Relaxed structures: amorphous Fe82B6Co6Zr6

A learned potential made each cell by melting and quenching, and DFT then relaxed it at 0 K.

A cell of the glass, with its volume free (6 B, 6 Co, 82 Fe and 6 Zr atoms), relaxed in r2SCAN:
100
Lattice="10.6897 0 0 0 10.6897 0 0 0 10.6897" pbc="T T T"
Fe 0.069 2.628 0.211
Fe 4.188 5.264 0.151
Fe 8.766 8.609 0.263
Fe 2.08 6.988 0.386
Fe 6.352 6.98 0.649
Fe 0.428 9.288 0.648
Fe 8.678 5.999 0.77
Fe 3.602 1.142 1.131
Fe 2.215 3.031 1.125
Fe 6.383 4.259 1.076
Fe 2.677 9.528 1.134
Fe 0.337 5.102 1.289
Fe 5.108 9.862 1.252
Fe 8.71 3.739 1.558
Co 0.945 0.837 1.721
Fe 9.227 1.218 1.713
Fe 3.984 7.448 1.77
Fe 10.412 7.299 1.86
Fe 7.442 9.796 1.868
Zr 6.543 1.748 2.184
Fe 4.316 3.347 2.21
Fe 2.682 5.238 2.225
B 7.422 5.446 2.398
Fe 8.119 7.439 2.52
Fe 5.237 5.669 2.595
Fe 0.185 3.225 2.718
Co 1.823 7.57 2.707
Fe 9.689 9.654 2.69
Fe 5.841 8.146 2.951
Fe 3.036 0.865 3.464
Fe 9.295 5.183 3.484
Co 6.565 3.927 3.635
Fe 3.68 9.276 3.619
Fe 1.265 9.731 3.568
Fe 8.715 2.732 3.802
Fe 5.839 10.516 3.757
Fe 8.243 0.475 3.991
Fe 10.636 1.139 3.954
Fe 2.144 3.009 4.009
Fe 1.207 5.471 4.142
Fe 3.806 6.956 4.22
Fe 7.744 8.923 4.281
Fe 3.964 4.705 4.404
Fe 4.599 2.382 4.554
Zr 10.179 7.661 4.56
B 1.951 7.867 4.654
Zr 6.821 6.303 4.78
Fe 5.529 8.559 5.335
B 2.57 10.526 5.289
Fe 10.584 3.68 5.412
Fe 6.712 1.808 5.479
B 3.046 1.516 5.575
Fe 4.641 0.067 5.745
Fe 7.936 3.965 5.674
Fe 9.585 10.103 5.871
Fe 1.037 1.346 6.063
Fe 9.192 1.803 6.102
Fe 5.432 4.011 6.083
Fe 3.277 8.579 6.097
Fe 1.105 9.321 6.065
Fe 9.451 5.777 6.203
Co 7.218 10.286 6.17
Fe 1.688 6.642 6.348
Fe 8.377 7.972 6.42
Zr 2.473 3.865 6.709
Fe 4.441 6.334 6.673
Fe 6.798 5.506 7.321
Fe 4.417 2.009 7.383
Fe 2.836 0.069 7.483
Fe 6.365 8.207 7.481
Fe 10.634 7.987 7.595
Fe 6.699 2.932 7.785
Fe 8.837 4.015 7.828
Fe 5.933 0.114 8.047
B 1.677 1.583 8.013
Fe 0.334 5.395 7.961
Fe 0.093 10.676 7.998
Co 4.252 8.745 8.114
Fe 8.305 1.179 8.188
Fe 0.049 2.658 8.338
Fe 4.55 4.406 8.439
Fe 8.435 9.547 8.404
Fe 2.776 6.548 8.629
Zr 8.415 6.845 8.872
Fe 5.438 6.608 9.031
Fe 1.853 8.914 9.166
Fe 2.821 2.605 9.394
B 10.244 9.027 9.398
Fe 6.961 4.683 9.624
Fe 4.027 10.576 9.715
Fe 6.386 8.929 9.798
Fe 9.769 4.56 9.909
Fe 1.684 4.681 9.884
Fe 1.591 0.618 10.013
Fe 0.064 6.98 10.016
Zr 5.375 2.328 10.104
Co 9.813 0.385 10.189
Fe 8.288 2.58 10.187
Fe 4.094 8.109 10.299
Fe 7.361 0.315 10.366

A cell of the glass, with its volume free (6 B, 6 Co, 82 Fe and 6 Zr atoms), relaxed in r2SCAN:
100
Lattice="10.6972 0 0 0 10.6972 0 0 0 10.6972" pbc="T T T"
Fe 7.282 3.267 0.038
Fe 9.069 5.586 0.011
Fe 3.307 2.052 0.246
Fe 6.422 5.54 0.215
Co 0.442 9.144 0.399
Fe 2.804 8.029 0.485
Fe 1.693 4.129 0.555
Fe 9.843 3.293 0.972
Fe 3.831 5.309 1.096
Fe 1.452 6.315 1.411
Fe 5.451 3.43 1.516
Fe 8.733 9.527 1.615
Fe 4.866 0.589 1.668
Fe 10.245 0.736 1.692
Fe 9.925 7.208 1.73
Fe 7.391 7.469 1.749
Zr 2.294 10.558 1.737
Zr 7.587 1.49 1.758
Fe 4.94 8.786 1.789
Fe 1.188 2.443 2.244
B 1.492 8.23 2.161
Zr 7.972 4.66 2.403
Fe 5.568 6.092 2.507
Fe 3.475 2.779 2.603
Fe 0.014 4.746 2.669
Fe 10.629 9.233 2.943
Fe 3.381 7.432 2.97
Fe 6.703 10.072 3.046
B 4.345 4.599 3.112
Fe 2.327 4.917 3.259
Fe 9.638 2.545 3.473
Fe 8.957 0.171 3.823
Fe 5.255 1.509 3.834
Fe 4.334 9.957 3.786
Fe 9.515 6.481 3.949
Fe 1.127 7.114 3.947
Fe 8.304 8.463 3.909
Fe 0.597 0.662 3.966
Fe 6.019 3.803 3.986
Fe 5.824 8.044 4.04
Fe 2.035 9.353 4.247
Fe 2.865 1.182 4.371
Fe 7.148 6.147 4.447
Fe 1.139 3.126 4.553
B 0.521 5.137 4.632
Fe 4.629 5.889 4.885
Fe 3.763 3.522 5.003
Fe 9.124 4.425 5.224
Zr 7.365 1.822 5.375
Fe 10.376 9.247 5.402
Fe 3.815 8.149 5.469
Fe 2.328 5.698 5.669
B 3.54 10.272 5.667
Fe 10.1 1.497 5.883
Fe 5.698 9.919 5.92
Fe 8.142 9.934 5.908
Fe 10.677 6.512 6.03
Fe 4.649 1.48 6.238
Fe 8.42 7.241 6.218
Fe 1.644 0.133 6.396
Fe 6.044 7.436 6.434
Fe 1.575 8.266 6.567
Fe 2.317 2.405 6.708
Fe 0.486 4.042 6.713
Zr 6.468 4.698 6.651
Fe 8.92 3.227 7.355
Fe 3.618 4.435 7.441
Co 3.441 7.02 7.46
Co 3.541 9.715 7.638
Fe 8.456 0.846 7.793
Fe 9.371 5.599 7.813
Fe 1.309 6.015 7.947
Fe 10.505 10.167 7.86
Fe 10.105 7.868 7.988
Fe 0.261 1.833 8.141
Fe 7.968 9.175 8.145
Fe 5.972 0.202 8.167
Fe 6.538 2.485 8.264
Fe 5.48 8.579 8.371
Fe 3.949 1.688 8.543
Fe 5.131 6.057 8.749
Fe 7.403 6.981 8.867
Co 2.155 3.268 8.96
Fe 7.591 4.572 8.987
Fe 1.723 8.451 9.032
Fe 1.996 0.297 9.118
Fe 10.677 4.18 9.304
B 3.747 7.926 9.262
Fe 9.117 2.317 9.632
B 7.463 1.125 9.704
Fe 4.768 3.863 9.726
Fe 2.806 5.89 9.722
Co 0.39 6.711 10.036
Fe 4.073 10.019 10.114
Fe 9.423 10.64 10.092
Fe 5.577 1.509 10.343
Fe 9.111 8.097 10.263
Fe 0.796 1.834 10.545
Zr 6.731 9.608 10.637
Co 5.104 7.398 10.686

A cell of the glass, with its volume free (6 B, 6 Co, 82 Fe and 6 Zr atoms), relaxed in r2SCAN:
100
Lattice="10.6969 0 0 0 10.6969 0 0 0 10.6969" pbc="T T T"
Fe 0.955 9.704 0.006
Fe 9.364 4.619 0.095
Zr 5.057 6.611 0.075
Fe 9.635 0.561 0.158
Fe 4.383 1.452 0.327
Fe 4.867 9.483 0.331
Fe 7.114 0.272 0.473
Fe 7.088 4.505 0.645
B 8.292 2.47 0.86
Fe 10.434 2.64 0.993
Fe 2.499 5.666 1.036
Fe 4.737 4.089 1.199
Fe 2.409 2.933 1.347
Fe 6.913 8.522 1.352
Fe 3.068 10.433 1.472
Fe 8.619 6.693 1.556
Fe 1.837 8.313 1.749
Fe 9.951 8.965 1.848
Fe 6.532 2.392 1.956
Fe 5.495 0.082 2.349
Zr 0.809 0.612 2.29
Fe 0.121 6.446 2.258
Fe 8.798 3.975 2.363
Fe 8.637 1.134 2.491
B 4.319 5.822 2.528
Fe 6.387 6.333 2.478
Co 4.198 2.163 2.683
Fe 0.725 4.172 2.758
Fe 3.155 4.291 3.142
Zr 4.385 8.301 3.106
Fe 5.813 4.229 3.43
Fe 7.451 9.7 3.351
B 2.387 9.784 3.431
Fe 2.228 6.421 3.478
Fe 9.026 7.857 3.838
Fe 0.883 8.493 3.87
Fe 1.978 2.345 3.966
Fe 8.202 5.631 4.03
Fe 9.805 10.175 4.091
Fe 3.683 0.489 4.24
Fe 6.061 1.662 4.178
Fe 10.2 2.294 4.204
B 9.895 4.386 4.155
Fe 8.012 3.268 4.491
Fe 4.268 5.796 4.781
Fe 10.659 6.333 4.752
Fe 6.59 7.541 4.75
Co 4.137 3.185 4.917
Fe 8.193 0.915 4.97
Fe 1.093 0.284 5.069
Fe 5.678 9.937 5.062
Fe 2.686 9.307 5.479
Fe 8.216 9.268 5.732
Zr 1.652 4.485 5.769
Fe 2.201 7.029 5.866
B 6.959 2.274 5.975
Fe 8.506 6.904 6.141
Fe 0.055 8.703 6.142
Fe 9.407 4.649 6.176
Zr 6.427 4.709 6.183
Fe 4.56 7.828 6.168
Fe 4.998 1.615 6.298
Fe 2.681 1.807 6.263
Fe 0.289 2.307 6.48
Fe 9.767 0.23 6.69
Co 6.954 0.434 6.854
Fe 8.64 2.518 7.105
Fe 4.143 10.232 7.115
Fe 4 3.827 7.304
Fe 0.128 6.594 7.308
Fe 6.455 8.953 7.269
Fe 1.601 0.206 7.595
Fe 4.17 6.185 7.826
Fe 2.188 8.354 7.907
Fe 6.351 2.497 8.001
Fe 6.619 6.701 8.02
B 8.963 6.065 8.113
Fe 8.749 8.171 8.138
Fe 1.815 3.002 8.259
Fe 10.402 4.31 8.333
Co 3.798 1.688 8.554
Co 7.929 4.46 8.606
Fe 10.615 9.533 8.594
Fe 8.247 0.1 8.737
Fe 4.559 8.426 8.711
Fe 10.558 1.557 8.789
Fe 2.091 5.597 8.758
Fe 5.662 0.193 9.01
Fe 5.669 4.554 9.114
Fe 3.133 10.283 9.483
Fe 8.592 2.505 9.582
Fe 6.744 8.744 9.655
Fe 3.458 3.761 9.916
Fe 7.849 6.566 10.039
Zr 0.076 6.969 10.13
Fe 1.778 1.449 10.288
Co 6.324 2.472 10.269
Fe 2.742 7.911 10.293
Fe 1.027 4.127 10.375
Fe 8.917 8.982 10.462

A cell of the glass, with its volume free (6 B, 6 Co, 82 Fe and 6 Zr atoms), relaxed in r2SCAN:
100
Lattice="10.7043 0 0 0 10.7043 0 0 0 10.7043" pbc="T T T"
Fe 10.468 10.577 0.22
Fe 1.775 1.525 0.345
Fe 0.525 5.83 0.251
Fe 5.23 10.343 0.274
Fe 3.665 3.099 0.486
Fe 10.057 2.282 0.689
Fe 6.229 8.226 0.694
Fe 9.215 4.639 1.017
Fe 3.772 8.663 1.039
Fe 7.679 2.617 1.155
Fe 7.249 6.143 1.156
Fe 1.052 3.718 1.367
Fe 5.481 4.322 1.385
Co 7.47 10.247 1.407
Fe 5.461 1.704 1.567
Fe 2.837 5.255 1.568
Fe 1.736 7.448 1.584
Zr 9.575 7.98 1.818
Fe 3.397 0.342 1.931
Fe 1.282 9.779 1.879
Fe 4.71 6.799 2.188
Fe 9.395 0.566 2.323
Fe 0.908 1.453 2.616
Fe 3.003 2.71 2.747
Fe 0.254 5.766 2.742
Fe 5.518 9.608 2.885
B 6.238 5.63 2.984
Fe 9.576 3.182 3.051
Co 7.009 7.563 3.135
Fe 7.015 3.697 3.18
Fe 7.23 1.308 3.26
Fe 2.991 8.701 3.337
Fe 8.481 5.655 3.36
B 0.974 7.966 3.411
Fe 2.578 6.29 3.646
Fe 4.54 4.451 3.692
Fe 8.109 9.605 3.662
Fe 4.744 1.404 3.848
Co 1.423 4.043 3.894
Fe 0.027 9.961 3.986
Fe 4.753 7.028 4.479
Fe 9.926 7.589 4.462
Fe 2.361 0.533 4.58
Fe 0.355 2.12 4.901
Co 4.255 9.727 4.934
Fe 10.149 5.09 4.954
Fe 6.589 5.378 5.02
Fe 6.512 0.071 5.138
Fe 8.888 0.957 5.127
Fe 6.071 2.783 5.322
Fe 3.158 3.078 5.3
Fe 8.557 3.419 5.265
Fe 6.607 8.333 5.299
Fe 1.628 8.703 5.395
Fe 8.913 9.366 5.899
Zr 1.799 6.06 6.013
Fe 8.382 6.582 6.067
Fe 4.426 0.966 6.213
Fe 4.537 4.94 6.212
Fe 0.475 10.596 6.337
Fe 3.822 8.001 6.465
Fe 0.561 3.797 6.644
Fe 1.969 1.807 6.927
B 9.932 5.455 7.05
Fe 10.365 7.575 6.958
Fe 5.845 6.728 7.068
Co 5.588 9.572 7.075
Fe 2.907 10.166 7.195
Fe 9.952 1.953 7.372
Zr 7.19 1.141 7.495
Fe 4.861 2.794 7.462
Zr 7.275 4.337 7.517
Fe 2.705 4.095 7.662
Fe 7.624 8.269 7.675
Fe 1.739 8.307 8.016
B 9.866 4.131 8.112
Fe 3.606 6.335 8.193
Zr 9.632 9.85 8.421
Fe 0.972 5.893 8.509
Fe 4.665 0.384 8.68
Fe 1.113 0.555 8.732
Fe 3.106 2.172 9.035
Fe 4.844 4.449 9.05
Fe 4.46 8.507 9.117
Fe 0.71 3.231 9.27
Zr 9.083 6.265 9.295
Fe 6.722 9.777 9.296
Fe 6.46 6.933 9.374
B 10.099 1.455 9.477
Fe 8.748 3.065 9.459
Fe 5.924 2.255 9.835
Co 2.53 4.697 9.955
Fe 2.518 7.218 10.128
Fe 0.36 8.256 10.147
Fe 6.98 4.533 10.228
Fe 2.576 10.005 10.18
Fe 8.169 0.851 10.294
Fe 8.398 8.71 10.399
B 3.959 1.137 10.635
Fe 4.634 6.18 10.639
